Relaxed structures: Fm-3m NaI(100) on I-43m Ca4Al6O13(100)

4 cells of NaI(100) on 1 of Ca4Al6O13(100), with [01-1] along [001]; the film is strained by −2.7% and −2.7% in the plane and +1.4% along its normal. The learned potential PET-MAD placed the film on the substrate, for up to three pairs of terminations. DFT then relaxed up to 6 Å on each side of the interface, with the rest of the substrate held and the rest of the film rigid, and the same atoms of each slab alone.

The interface (30 Al, 20 Ca, 24 I, 24 Na and 65 O atoms), relaxed in r2SCAN+rVV10:
163
Lattice="8.7841 0 0 0 8.7841 0 0 0 53.76" pbc="T T F"
O 0.798 2.04 6.59
Ca 3.032 1.887 6.666
Al 0.293 3.564 7.16
O 1.289 4.854 7.592
O 4.991 1.2 7.686
O 7.483 3.464 7.748
Ca 7.353 1.173 7.789
O 5.714 5.687 8.248
O 3.197 3.094 8.413
Al 2.229 4.425 8.995
Al 6.621 4.373 8.969
Al 4.478 2.107 9.105
Al 4.611 6.43 9.262
O 8.444 0.33 9.437
O 5.654 3.172 9.846
O 3.149 5.717 9.763
O 7.582 5.138 10.226
O 3.624 1.178 10.327
O 1.282 3.696 10.291
O 5.221 7.58 10.349
Ca 1.317 1.418 10.436
Ca 7.533 7.421 10.455
Al 0.001 4.402 11.249
Al 4.389 8.777 11.341
Ca 5.776 3.036 12.108
Ca 2.992 5.713 12.113
O 8.02 3.184 12.25
O 0.766 5.644 12.227
O 5.582 0.815 12.312
O 3.183 7.943 12.296
O 1.229 1.229 12.698
O 7.555 7.555 12.698
Al 2.196 0 13.485
Al 6.588 0 13.485
Al 0 2.196 13.485
O 4.392 4.392 13.485
Al 0 6.588 13.485
O 7.555 1.229 14.272
O 1.229 7.555 14.272
O 3.163 0.787 14.714
O 0.787 3.163 14.714
O 7.997 5.621 14.714
O 5.621 7.997 14.714
Ca 3.043 3.043 14.834
Ca 5.742 5.742 14.834
Al 4.392 0 15.681
Al 0 4.392 15.681
Ca 7.434 1.349 16.527
Ca 1.349 7.434 16.527
O 5.179 1.229 16.647
O 7.555 3.605 16.647
O 1.229 5.179 16.647
O 3.605 7.555 16.647
O 3.163 3.163 17.09
O 5.621 5.621 17.09
O 0 0 17.877
Al 4.392 2.196 17.877
Al 2.196 4.392 17.877
Al 6.588 4.392 17.877
Al 4.392 6.588 17.877
O 5.621 3.163 18.664
O 3.163 5.621 18.664
O 3.605 1.229 19.106
O 1.229 3.605 19.106
O 7.555 5.179 19.106
O 5.179 7.555 19.106
Ca 1.349 1.349 19.226
Ca 7.434 7.434 19.226
Al 4.392 0 20.073
Al 0 4.392 20.073
Ca 5.742 3.043 20.919
Ca 3.043 5.742 20.919
O 5.621 0.787 21.039
O 7.997 3.163 21.039
O 0.787 5.621 21.039
O 3.163 7.997 21.039
O 1.229 1.229 21.482
O 7.555 7.555 21.482
Al 2.196 0 22.269
Al 6.588 0 22.269
Al 0 2.196 22.269
O 4.392 4.392 22.269
Al 0 6.588 22.269
O 7.555 1.229 23.056
O 1.229 7.555 23.056
O 3.191 0.777 23.483
O 0.774 3.192 23.49
O 8.024 5.66 23.54
O 5.613 7.939 23.48
Ca 3.017 3.024 23.596
Ca 5.797 5.689 23.704
Al 4.371 8.707 24.45
Al 0.002 4.399 24.495
Ca 7.393 1.413 25.318
Ca 1.19 7.399 25.256
O 7.492 3.709 25.433
O 3.545 7.426 25.364
O 5.094 1.062 25.541
O 1.203 5.14 25.523
O 3.248 3.282 25.825
O 5.688 5.699 26.12
O 0.224 0.261 26.243
Al 4.151 6.305 26.482
Al 4.27 2.139 26.675
Al 2.143 4.31 26.738
Al 6.62 4.359 26.817
O 5.665 2.998 27.319
O 3.079 5.585 27.576
O 1.273 3.309 27.837
Ca 1.286 1.01 27.934
O 3.647 1.292 28.088
O 7.598 4.77 28.226
Al 8.6 3.462 28.725
Ca 5.882 1.47 28.865
O 8.052 1.868 29.054
Na 3.264 5.698 29.825
Na 7.493 6.009 30.101
Na 3.152 1.585 30.596
I 1.183 7.969 30.662
I 5.395 8 30.945
I 5.391 3.663 31.079
I 1.004 3.98 31.168
Na 7.988 1.435 31.293
I 3.127 1.47 34.097
I 7.543 5.888 34.226
Na 1.001 7.995 34.226
I 7.574 1.452 34.29
Na 5.346 3.683 34.267
I 3.175 5.86 34.252
Na 5.327 8.043 34.266
Na 0.965 3.724 34.388
Na 3.164 1.472 37.486
Na 7.556 1.472 37.486
I 0.968 3.668 37.486
I 5.36 3.668 37.486
Na 3.164 5.864 37.486
Na 7.556 5.864 37.486
I 0.968 8.06 37.486
I 5.36 8.06 37.486
I 3.164 1.472 40.721
I 7.556 1.472 40.721
Na 0.968 3.668 40.721
Na 5.36 3.668 40.721
I 3.164 5.864 40.721
I 7.556 5.864 40.721
Na 0.968 8.06 40.721
Na 5.36 8.06 40.721
I 0.97 3.667 43.907
I 5.362 3.667 43.907
I 0.97 8.059 43.907
I 5.362 8.059 43.907
Na 3.171 1.473 43.982
Na 7.563 1.473 43.982
Na 3.171 5.865 43.982
Na 7.563 5.865 43.982
Na 0.976 3.669 47.026
Na 5.368 3.669 47.026
Na 0.976 8.061 47.026
Na 5.368 8.061 47.026
I 3.171 1.472 47.232
I 7.563 1.472 47.232
I 3.171 5.864 47.232
I 7.563 5.864 47.232

The strained slab of Fm-3m NaI(100) alone (24 I and 24 Na atoms), relaxed in r2SCAN+rVV10:
48
Lattice="8.7841 0 0 0 8.7841 0 0 0 30.24" pbc="T T F"
I 0.956 3.661 7.006
I 5.354 3.665 6.995
I 0.956 8.054 6.993
I 5.353 8.06 6.993
Na 3.155 1.466 7.2
Na 7.54 1.472 7.189
Na 3.157 5.865 7.198
Na 7.55 5.857 7.204
Na 0.957 3.66 10.238
Na 5.345 3.66 10.224
Na 0.953 8.054 10.223
Na 5.348 8.054 10.232
I 3.153 1.464 10.312
I 7.541 1.466 10.311
I 3.15 5.86 10.313
I 7.541 5.857 10.321
Na 3.151 1.468 13.501
Na 7.543 1.468 13.501
I 0.955 3.664 13.501
I 5.347 3.664 13.501
Na 3.151 5.86 13.501
Na 7.543 5.86 13.501
I 0.955 8.056 13.501
I 5.347 8.056 13.501
I 3.151 1.468 16.736
I 7.543 1.468 16.736
Na 0.955 3.664 16.736
Na 5.347 3.664 16.736
I 3.151 5.86 16.736
I 7.543 5.86 16.736
Na 0.955 8.056 16.736
Na 5.347 8.056 16.736
I 0.957 3.663 19.922
I 5.349 3.663 19.922
I 0.957 8.055 19.922
I 5.349 8.055 19.922
Na 3.158 1.469 19.997
Na 7.55 1.469 19.997
Na 3.158 5.861 19.997
Na 7.55 5.861 19.997
Na 0.963 3.665 23.042
Na 5.355 3.665 23.042
Na 0.963 8.057 23.042
Na 5.355 8.057 23.042
I 3.158 1.468 23.247
I 7.55 1.468 23.247
I 3.158 5.86 23.247
I 7.55 5.86 23.247
